Relaxed surfaces of HfLuN2 (R-3m)

Miller indices refer to the conventional cell with roughly a = 3.2 Å, c = 16.0 Å. A slab's termination, or an adsorbate's site, needn't be the most stable one. Unless it was free, the lattice is the bulk crystal's, which may come from another functional.

A (10-14) slab (7 Hf, 7 Lu and 14 N atoms), relaxed in PBEsol:
28
Lattice="3.2351 0 0 0 6.4995 0 0 0 29.0808" pbc="T T F"
N 0 3.355 7.636
Lu 1.618 1.637 7.697
N 0 6.435 7.683
Hf 1.618 4.889 7.807
N 1.618 1.576 9.945
N 1.618 4.928 9.891
Hf 0 0.028 9.982
Lu 0 3.227 9.99
N 0 0.039 12.231
Hf 1.618 1.605 12.228
Lu 1.618 4.865 12.235
N 0 3.179 12.316
N 1.618 1.659 14.5
Hf 0 3.22 14.54
Lu 0 6.47 14.54
N 1.618 4.782 14.581
Lu 1.618 1.576 16.845
N 0 3.261 16.765
Hf 1.618 4.836 16.853
N 0 6.402 16.85
Lu 0 3.214 19.091
N 1.618 4.865 19.136
Hf 0 6.413 19.099
N 1.618 1.513 19.189
Hf 1.618 1.552 21.274
N 0 0.006 21.398
N 0 3.086 21.445
Lu 1.618 4.804 21.383

A (10-17) slab (14 Hf, 14 Lu and 28 N atoms), relaxed in PBEsol:
56
Lattice="6.4702 0 0 -1.6175 8.4276 0 0 0 27.6172" pbc="T T F"
Lu 0.003 4.736 7.636
N 1.515 3.329 8.205
N 4.957 3.332 8.215
Hf 3.231 2.029 8.626
Hf 0.003 1.864 8.724
N 4.834 0.433 8.92
N 1.645 0.469 8.963
Lu 1.627 7.274 9.337
Lu 4.838 7.233 9.374
N 0 5.58 9.756
N 3.236 5.649 9.932
Hf 1.654 4.165 10.25
Hf 4.821 4.159 10.252
N 3.239 2.576 10.641
N 0 2.557 10.686
Lu 1.628 0.94 11.216
Lu 4.842 0.94 11.214
N 1.615 7.768 11.607
N 4.857 7.768 11.617
Hf 0.004 6.243 11.993
Hf 3.233 6.274 12.051
N 1.619 4.739 12.431
N 4.852 4.739 12.424
Lu 0.003 3.13 12.939
Lu 3.233 3.139 12.922
N 1.617 1.528 13.431
N 4.854 1.531 13.431
Hf 0.006 -0.001 13.803
Hf 3.229 0.001 13.814
N 0 6.899 14.186
N 3.234 6.896 14.186
Lu 1.614 5.298 14.678
Lu 4.855 5.289 14.696
N -0.001 3.688 15.186
N 3.236 3.688 15.194
Hf 1.613 2.185 15.625
Hf 4.854 2.154 15.566
N 0.002 0.66 16.01
N 3.231 0.66 16
Lu -0.011 7.487 16.401
Lu 3.246 7.488 16.403
N 1.618 5.871 16.931
N 4.848 5.852 16.976
Hf -0.036 4.263 17.368
Hf 3.267 4.269 17.365
N 4.851 2.779 17.685
N 1.618 2.848 17.861
Lu 3.249 1.194 18.243
Lu -0.01 1.153 18.28
N -0.028 7.959 18.654
N 3.254 7.994 18.697
Hf 1.615 6.564 18.894
Hf 4.857 6.399 18.991
N 0.103 5.098 19.412
N 3.131 5.095 19.402
Lu 1.614 3.692 19.981
